Relaxed structures: amorphous Ge37Se37Te26

A learned potential made each cell by melting and quenching, and DFT then relaxed it at 0 K.

A cell of the glass, with its volume free (Ge37Se37Te26), relaxed in r2SCAN+rVV10:
100
Lattice="14.5397 0 0 0 14.5397 0 0 0 14.5397" pbc="T T T"
Ge 2.652 11.258 0.067
Ge 5.358 5.844 0.249
Se 13.798 7.108 0.277
Ge 5.544 2.33 0.715
Te 3.413 13.595 0.832
Te 7.24 0.471 1.026
Ge 12.021 13.756 1.134
Ge 14.356 1.852 1.339
Ge 11.805 7.967 1.267
Se 6.762 4.261 1.358
Se 11.984 1.56 1.539
Se 10.192 6.241 1.608
Ge 4.903 7.937 1.555
Te 0.452 10.763 1.667
Se 8.569 9.666 2.01
Ge 2.743 4.022 2.108
Se 2.642 8.43 2.062
Se 10.018 12.883 2.063
Se 0.354 3.964 2.325
Se 3.833 1.955 2.379
Ge 13.889 13.013 2.504
Se 0.868 0.268 2.778
Ge 6.446 9.314 3.013
Se 5.313 11.376 2.959
Se 12.28 9.145 3.29
Ge 1.497 6.811 3.578
Se 3.626 5.489 3.71
Te 8.829 2.37 3.864
Ge 9.956 9.181 3.921
Ge 9.776 6.672 3.952
Te 7.267 6.002 4.356
Ge 10.726 12.936 4.351
Ge 3.691 10.573 4.659
Se 13.045 12.496 4.661
Se 11.524 5.366 4.865
Se 2.507 12.811 5.067
Te 6.306 14.495 5.081
Se 6.674 8.35 5.224
Te 6.561 2.755 5.343
Te 10.237 0.698 5.717
Te 9.453 11.089 5.68
Te 1.929 8.316 5.776
Te 3.119 3.317 6.35
Ge 4.332 13.319 6.444
Te 5.496 11.021 6.818
Te 14.491 0.666 6.908
Ge 11.508 5.715 7.223
Ge 8.173 13.933 7.163
Ge 0.655 6.904 7.544
Se 13.61 10.861 7.551
Te 13.847 4.706 7.667
Te 11.284 8.234 7.793
Ge 2.206 1.471 7.925
Ge 1.134 12.454 8.023
Te 9.779 4.125 8.373
Se 11.321 13.736 8.531
Se 3.667 14.213 8.548
Ge 13.744 8.667 8.602
Te 7.535 1.318 8.811
Ge 3.216 4.378 8.77
Ge 4.677 9.156 8.807
Se 2.364 10.146 9.043
Ge 13.233 0.391 9.21
Se 2.28 6.491 9.262
Te 7.801 7.397 9.365
Se 5.438 4.462 9.488
Ge 12.527 11.8 9.681
Se 2.002 2.639 9.977
Se 0.084 13.349 10.318
Ge 5.297 6.753 10.363
Ge 9.458 5.577 10.534
Se 5.592 10.535 10.641
Ge 7.688 13.777 10.586
Se 12.351 2.04 10.665
Te 9.7 10.886 10.835
Se 13.895 9.118 11.032
Ge 7.624 9.393 11.111
Ge 1.676 9.766 11.294
Te 11.066 7.328 11.641
Te 5.262 0.002 11.761
Se 0.113 5.05 11.808
Se 9.277 0.086 12.186
Te 8.188 4.228 12.317
Se 1.93 11.845 12.409
Ge 13.666 2.972 12.45
Ge 6.453 6.19 12.553
Te 2.592 7.842 12.725
Te 4.389 2.449 12.914
Ge 12.771 5.9 13.008
Se 7.603 8.225 13.237
Ge 9.592 12.432 13.177
Te 12.549 12.983 13.271
Se 0.598 1.511 13.64
Se 11.844 3.832 13.725
Ge 13.428 10.376 13.739
Te 4.703 9.554 13.873
Se 6.924 11.53 14.079
Ge 5.703 13.501 14.12
Se 11.14 9.686 14.337
Se 3.185 4.867 14.424

A cell of the glass, with its volume free (Ge37Se37Te26), relaxed in r2SCAN+rVV10:
100
Lattice="14.5712 0 0 0 14.5712 0 0 0 14.5712" pbc="T T T"
Te 2.818 11.902 0.042
Te 11.119 7.442 0.128
Se 12.653 2.565 0.312
Ge 8.152 0.384 0.455
Ge 13.707 7.857 1.024
Se 10.238 13.959 1.124
Se 1.308 4.47 1.254
Se 1.718 0.647 1.401
Ge 2.909 2.732 1.502
Ge 12.407 4.628 1.689
Te 13.601 10.657 1.697
Ge 11.391 1.369 1.874
Ge 6.674 7.82 1.929
Ge 1.698 10.476 1.889
Te 2.515 8.033 2.034
Te 5.209 5.632 2.162
Te 8.201 11.169 2.301
Ge 5.678 10.111 2.63
Te 6.986 1.04 2.677
Te 10.197 3.525 2.962
Ge 0.191 1.35 3.122
Se 8.611 7.186 3.269
Se 12.759 0.148 3.399
Se 13.108 7.235 3.414
Te 0.046 3.969 3.457
Se 3.81 2.84 3.668
Ge 7.776 13.321 3.724
Ge 3.82 0.372 4.044
Ge 13.327 9.488 4.064
Te 2.452 11.516 4.132
Se 11.205 9.864 5.064
Ge 7.28 7.383 5.218
Se 5.891 9.331 5.219
Te 9.883 13.948 5.223
Te 1.279 0.293 5.278
Se 6.106 12.78 5.3
Se 5.493 5.863 5.416
Ge 0.718 10.143 5.438
Ge 10.882 4.553 5.503
Ge 7.749 10.922 5.614
Se 12.77 2.941 6.005
Se 1.97 8.388 6.423
Ge 10.983 11.845 6.419
Te 4.723 1.207 6.588
Te 8.604 3.278 6.708
Se 1.79 4.452 6.688
Ge 2.296 2.136 6.849
Se 8.992 7.604 6.846
Se 13.021 13.1 6.79
Ge 5.974 4.157 7.081
Te 12.922 6.803 7.104
Ge 14.037 4.47 7.346
Ge 0.139 11.52 7.353
Te 2.604 12.329 7.929
Ge 0.385 8.063 8.159
Ge 7.767 11.105 8.169
Ge 8.024 0.66 8.384
Se 10.154 11.208 8.618
Se 1.452 1.049 8.861
Ge 7.863 7.557 8.935
Se 13.89 10.048 9
Se 6.409 5.687 9.195
Ge 8.276 4.003 9.364
Se 6.592 9.431 9.526
Se 10.232 0.841 9.584
Ge 4.15 1.389 9.697
Se 13.824 4.082 9.669
Ge 10.579 5.2 9.65
Te 6.669 13.084 9.655
Se 1.789 7.082 9.802
Se 6.818 2.165 10.063
Se 3.472 3.698 10.249
Ge 1.229 2.951 10.294
Se 9.544 7.275 10.525
Se 13.466 13.852 10.47
Te 2.73 11.652 10.56
Se 12.681 7.914 10.995
Ge 0.338 7.474 11.652
Ge 9.865 0.237 11.828
Te 9.076 10.582 11.781
Se 11.062 4.353 11.917
Ge 8.11 13.016 11.85
Te 2.897 14.088 11.859
Ge 0.333 0.026 12.184
Ge 11.975 13.487 12.36
Se 0.552 2.366 12.496
Ge 12.209 6.263 12.683
Se 3.498 6.231 12.839
Se 1.186 9.291 12.936
Se 14.501 5.617 13.057
Te 11.415 11.084 13.15
Te 7.433 5.226 13.218
Te 8.99 2.207 13.4
Te 6.447 13.444 13.791
Te 7.315 7.911 13.943
Te 4.939 10.076 13.926
Ge 3.055 8.23 14.026
Se 13.646 13.841 14.066
Se 4.409 2.688 14.222
Ge 5.053 5.006 14.25

A cell of the glass, with its volume free (Ge37Se37Te26), relaxed in r2SCAN+rVV10:
100
Lattice="14.513 0 0 0 14.513 0 0 0 14.513" pbc="T T T"
Ge 5.518 0.048 0.089
Se 9.033 0.8 0.053
Te 1.771 10.607 0.151
Te 9.914 8.013 0.313
Se 3.377 4.398 0.505
Te 13.525 7.786 0.606
Ge 4.23 6.878 0.715
Se 12.811 1.476 0.851
Ge 10.594 2.348 1.001
Te 8.512 11.705 1.058
Se 5.289 12.357 1.147
Ge 2.973 12.767 1.13
Ge 10.546 13.418 1.079
Ge 1.139 4.807 1.298
Se 6.496 3.303 1.523
Ge 9.657 5.812 1.671
Ge 7.271 0.904 1.926
Te 6.107 9.237 1.966
Te 12.188 10.328 2.149
Ge 4.027 2.703 2.327
Se 0.892 2.893 2.734
Ge 7.493 5.124 2.812
Se 14.269 13.756 2.925
Te 1.1 6.709 3.094
Se 9.826 2.115 3.239
Se 11.439 5.648 3.298
Te 5.403 6.763 3.254
Ge 1.754 12.492 3.348
Ge 8.861 11.455 3.64
Ge 12.592 12.258 3.794
Se 1.507 10.2 3.855
Se 10.411 13.195 4.307
Ge 1.569 4.484 4.413
Ge 10.261 4.048 4.622
Ge 12.045 9.006 4.58
Te 9.361 9.101 4.595
Te 4.152 4.125 4.734
Te 6.627 12.227 4.792
Se 8.035 4.814 5.108
Se 12.752 1.007 5.375
Se 2.732 13.088 5.472
Te 2.574 1.086 5.587
Te 12.854 11.294 6.175
Ge 0.998 10.529 6.316
Ge 11.111 2.424 6.379
Te 0.063 4.317 6.532
Te 0.084 7.872 6.456
Ge 0.203 1.694 6.592
Te 8.983 0.961 6.715
Se 6.753 8.629 6.782
Ge 7.011 10.979 7.037
Se 11.174 6.583 7.341
Te 2.936 6.928 7.332
Se 9.139 11.265 7.977
Se 5.083 11.829 8.218
Se 8.19 4.671 8.43
Te 5.215 5.662 8.409
Ge 12.982 7.703 8.489
Se 5.949 1.134 8.634
Se 11.893 3.067 8.602
Se 14.447 0.532 8.689
Ge 8.018 2.263 8.731
Se 2.93 3.213 8.79
Ge 5.992 8.058 8.943
Ge 10.474 5.103 9.051
Se 11.186 13.574 9.504
Te 12.193 9.92 9.561
Ge 4.52 10 9.613
Ge 1.763 7.242 9.653
Ge 8.692 12.915 9.745
Ge 1.748 1.474 9.903
Se 14.098 6.373 10.121
Te 1.881 9.925 10.068
Ge 11.016 1.251 10.225
Se 3.186 14.167 10.451
Se 7.619 7.797 10.662
Ge 5.215 0.831 10.911
Se 8.909 1.988 10.909
Ge 3.121 3.929 11.062
Te 11.076 5.848 11.376
Ge 10.729 8.772 11.622
Te 3.107 6.447 11.751
Se 1.2 2.732 11.856
Se 8.999 11.242 11.929
Se 12.303 2.169 11.963
Te 5.022 10.923 12.066
Te 5.31 3.034 12.188
Ge 7.327 9.606 12.225
Se 6.518 14.017 12.364
Te 13.312 9.246 12.632
Ge 2.938 9.259 12.676
Se 0.258 13.617 12.838
Se 11.254 12.982 13.203
Ge 12.796 0.263 13.265
Te 13.97 5.26 13.933
Se 6.287 6.222 13.98
Ge 13.589 11.761 14.123
Se 10.126 4.351 14.383
Ge 7.341 8.29 14.386
Se 3.079 0.345 14.478

A cell of the glass, with its volume free (Ge37Se37Te26), relaxed in r2SCAN+rVV10:
100
Lattice="14.4972 0 0 0 14.4972 0 0 0 14.4972" pbc="T T T"
Ge 2.168 11.454 0.196
Te 6.792 1.232 0.306
Se 14.33 11.716 0.383
Te 3.382 13.813 0.543
Ge 12.965 7.239 0.677
Te 12.644 4.688 0.751
Ge 8.675 14.122 1.104
Se 0.632 8.056 1.27
Te 7.618 11.647 1.415
Ge 4.066 4.106 1.457
Se 0.043 0.858 1.652
Se 1.665 4.826 1.847
Te 11.45 8.941 1.922
Ge 13.886 9.958 1.958
Se 3.182 10.492 2.182
Se 11.796 12.712 2.298
Se 11.004 2.015 2.544
Ge 9.476 6.491 2.577
Ge 1.078 2.776 2.755
Ge 3.31 12.748 2.921
Ge 12.659 0.35 3.019
Se 7.379 5.013 2.96
Se 4.547 7.598 2.987
Te 3.487 1.889 3.1
Ge 12.245 3.984 3.233
Te 8.845 0.157 3.744
Ge 7.226 12.643 3.885
Se 8.447 8.303 3.983
Ge 6.573 6.922 4.076
Se 14.375 10.412 4.229
Se 1.512 13.563 4.266
Ge 12.576 11.997 4.443
Se 5.035 13.404 4.394
Se 10.871 5.44 4.493
Se 14.074 3.235 4.594
Ge 4.292 4.059 4.638
Ge 8.821 3.627 5.05
Ge 3.574 7.824 5.144
Se 1.304 7.254 5.301
Se 12.916 14.193 5.338
Se 11.254 10.336 5.472
Te 6.103 2.305 5.678
Te 3.896 10.392 6.004
Se 7.358 11.465 5.966
Ge 2.048 12.429 6.337
Te 5.508 6.708 6.528
Se 10.6 2.149 6.62
Te 2.535 3.371 6.577
Ge 8.772 0.532 6.948
Ge 9.565 11.204 6.855
Se 8.403 5.163 7.046
Se 13.308 5.276 6.97
Ge 1.191 5.525 6.952
Se 0.13 11.633 7.517
Se 3.368 13.898 7.651
Ge 6.369 3.835 7.851
Se 9.015 9.099 7.879
Te 10.511 13.191 8.288
Ge 9.875 3.491 8.614
Te 3.291 9.597 8.559
Ge 6.076 9.318 8.654
Se 0.103 1.013 8.904
Te 12.875 8.73 9.06
Te 7.704 1.782 9.203
Ge 13.576 6.147 9.163
Se 1.456 6.303 9.211
Ge 1.975 14.091 9.57
Ge 2.324 2.873 9.778
Ge 10.372 8.827 9.813
Ge 0.688 11.969 9.882
Te 6.513 11.958 9.861
Se 11.098 1.307 10.248
Te 4.45 4.799 10.316
Se 9.51 6.684 10.366
Ge 8.978 12.884 10.495
Se 12.81 4.522 10.68
Ge 13.306 0.741 10.92
Se 3.127 0.848 11.14
Se 5.971 8.404 11.085
Te 0.938 9.663 11.189
Te 13.166 12.691 11.365
Ge 0.509 3.765 11.459
Te 9.87 10.608 11.742
Te 7.214 4.286 11.778
Ge 9.317 0.667 11.921
Ge 7.061 10.384 12.119
Te 3.238 10.328 12.611
Ge 3.461 4.975 12.712
Ge 10.085 6.567 12.699
Te 12.425 7.743 12.691
Te 6.34 14.049 12.661
Se 14.027 1.949 12.806
Se 1.185 5.672 12.807
Ge 6.596 6.634 12.762
Te 9.598 4.138 13.425
Se 3.721 2.887 13.787
Se 8.313 7.79 13.94
Te 10.669 13.868 13.903
Se 4.59 6.696 14.024
Ge 5.47 11.915 14.073

A cell of the glass, with its volume free (Ge37Se37Te26), relaxed in r2SCAN+rVV10:
100
Lattice="14.5173 0 0 0 14.5173 0 0 0 14.5173" pbc="T T T"
Ge 6.493 1.281 0.035
Se 11.578 4.025 0.031
Se 7.056 11.2 0.015
Ge 9.352 10.143 0.118
Ge 4.181 9.709 0.176
Se 8.474 6.061 0.411
Ge 3.322 6.27 0.429
Se 8.834 1.323 0.492
Se 13.136 9.606 0.623
Se 3.762 13.276 1.048
Se 1.248 1.851 1.096
Se 2.134 8.442 1.181
Se 0.104 12.636 1.172
Ge 6.614 7.57 1.346
Se 10.559 12.07 1.258
Ge 1.712 14.178 1.94
Ge 5.451 0.165 1.974
Ge 12.156 7.802 1.988
Ge 5.544 3.802 2.249
Ge 12.449 4.141 2.204
Te 14.407 5.957 2.285
Ge 7.018 11.145 2.367
Ge 8.814 5.518 2.636
Te 4.643 6.138 2.905
Te 4.868 9.808 2.892
Te 9.253 9.758 3.046
Se 7.686 3.501 3.234
Se 4.497 1.894 3.33
Te 7.345 13.51 3.384
Te 13.2 2.004 3.456
Se 10.913 5.183 3.73
Se 1.522 11.097 4.035
Te 8.005 7.503 4.237
Ge 1.827 13.5 4.335
Te 10.608 1.792 4.547
Se 12.637 8.587 4.494
Ge 14.066 6.77 4.786
Se 4.03 13.447 5.134
Te 10.682 13.653 5.185
Te 1.87 7.916 5.507
Ge 3.655 10.989 5.542
Te 3.917 3.721 6.064
Ge 0.241 10.185 6.098
Te 0.221 14.495 6.103
Te 7.38 1.155 6.317
Se 13.718 4.916 6.3
Se 7.544 5.391 6.682
Ge 9.835 4.519 6.773
Ge 6.295 3.42 7.177
Se 10.596 6.85 7.181
Te 8.62 9.286 7.485
Te 6.583 11.186 7.648
Se 2.125 11.076 7.707
Ge 10.886 14.29 7.699
Ge 1.757 13.447 7.913
Ge 12.678 6.199 8.04
Ge 1.927 7.025 8.017
Ge 2.791 4.658 8.182
Te 4.098 14.492 8.309
Te 12.38 1.772 8.36
Se 8.663 0.65 8.493
Se 1.225 3.039 8.924
Te 3.783 8.592 9.015
Se 11.66 12.454 8.954
Ge 10.284 3.269 9.122
Se 5.663 6.853 9.146
Te 14.238 8 9.064
Te 6.136 3 9.761
Ge 4.47 4.968 9.915
Te 7.671 12.313 9.892
Se 12.216 4.841 9.989
Ge 8.932 8.58 10.037
Se 0.758 13.825 10.038
Se 11.248 8.746 10.704
Ge 3.065 14.15 10.678
Se 8.609 6.34 10.835
Ge 12.237 14.018 10.799
Ge 1.698 3.049 11.273
Te 7.295 10.047 11.432
Ge 10.924 6.481 11.514
Se 4.073 12.171 11.479
Te 9.783 3.007 11.757
Te 2.762 5.384 11.828
Te 1.436 9.542 11.927
Se 9.951 13.291 12.103
Se 14.07 2.796 12.237
Se 3.154 1.402 12.253
Se 6.548 0.209 12.423
Se 13.092 12.051 12.48
Ge 8.835 0.823 12.697
Ge 2.637 11.493 13.33
Ge 0.624 13.129 13.34
Se 14.263 6.24 13.452
Se 5.164 7.529 13.747
Ge 14.395 0.988 13.775
Ge 11.817 6.449 13.991
Ge 0.349 8.477 13.989
Ge 11.541 13.154 13.963
Te 5.39 3.598 14.208
Se 12.088 0.863 14.501

A cell of the glass, with its volume free (Ge37Se37Te26), relaxed in r2SCAN+rVV10:
100
Lattice="14.618 0 0 0 14.618 0 0 0 14.618" pbc="T T T"
Ge 2.907 8.426 0.001
Se 5.916 10.392 0.18
Ge 9.543 1.34 0.437
Te 5.657 2.889 0.881
Te 4.367 6.472 1.012
Ge 3.626 14.567 1.027
Ge 6.598 12.479 1.145
Ge 7.104 8.124 1.288
Ge 3.712 10.393 1.364
Ge 14.305 0.634 1.563
Te 13.108 2.979 1.638
Te 10.012 8.142 1.581
Te 0.754 5.54 1.698
Ge 12.717 9.785 1.878
Se 0.374 11.14 1.874
Se 8.852 12.482 1.946
Se 12.409 13.895 2.258
Ge 11.182 1.323 2.398
Se 5.194 13.507 2.728
Te 1.707 0.139 3.066
Te 13.809 7.163 3.426
Se 10.649 4.734 3.49
Ge 9.521 6.858 3.714
Se 7.189 6.385 3.822
Se 6.58 10.472 4.009
Ge 4.076 10.795 3.982
Se 11.925 10.98 4.022
Ge 14.011 12.636 4.297
Se 10.442 1.118 4.645
Te 3.687 8.062 4.588
Ge 6.189 8.331 4.92
Te 0.017 3.161 4.991
Ge 9.805 3.337 5.208
Se 0.869 10.57 5.239
Se 7.448 3.493 5.402
Ge 14.03 5.611 5.488
Ge 12.998 9.284 5.484
Se 6.562 14.239 5.908
Te 10.337 7.837 6.035
Te 13.206 14.206 6.551
Se 9.65 11.948 6.653
Ge 11.888 5.804 6.793
Se 4.074 12.056 6.804
Ge 7.126 1.712 6.963
Te 1.111 6.858 7.015
Ge 1.758 11.496 7.2
Te 2.69 0.751 7.333
Se 10.759 3.797 7.349
Ge 1.056 2.76 7.358
Te 7.186 8.223 7.367
Te 4.762 5.095 7.454
Ge 7.979 13.352 7.585
Se 12.81 10.188 7.759
Ge 0.741 13.673 7.757
Ge 2.267 4.782 8.076
Se 8.971 0.833 8.234
Ge 10.714 10.912 8.519
Te 5.707 2.899 8.818
Te 4.927 8.663 8.835
Se 13.878 2.559 8.942
Ge 4.936 11.304 8.921
Se 1.567 9.961 9.017
Te 13.024 6.778 9.088
Se 7.019 12.374 9.519
Se 9.451 9.174 9.646
Se 0.383 13.638 10.139
Ge 14.211 4.582 10.155
Se 1.903 5.025 10.435
Te 9.036 5.375 10.643
Ge 1.667 11.69 10.63
Te 11.767 12.039 10.666
Se 3.932 12.355 10.824
Se 11.168 1.743 10.973
Ge 11.372 6.361 11.189
Ge 9.531 14.441 11.181
Te 7.399 1.712 11.728
Ge 10.402 10.037 11.656
Ge 9.559 3.177 11.914
Se 5.232 4.701 11.868
Se 3.758 1.264 12.02
Ge 1.413 1.987 12.169
Te 3.878 8.47 12.203
Te 12.974 4.667 12.418
Te 0.391 10.397 12.498
Se 11.577 8.235 12.693
Se 8.575 10.969 12.884
Ge 5.439 6.656 13.248
Ge 4.168 3.174 13.359
Se 10.608 14.306 13.559
Se 7.688 7.158 13.69
Se 6.348 13.664 13.72
Te 14.544 14.477 13.679
Se 1.947 3.592 14.028
Se 9.903 3.577 14.23
Ge 7.186 1.193 14.298
Te 0.46 7.494 14.411
Ge 0.794 12.093 14.422
Se 3.153 12.286 14.422
Se 12.006 11.134 14.453
Ge 9.897 12.142 14.465
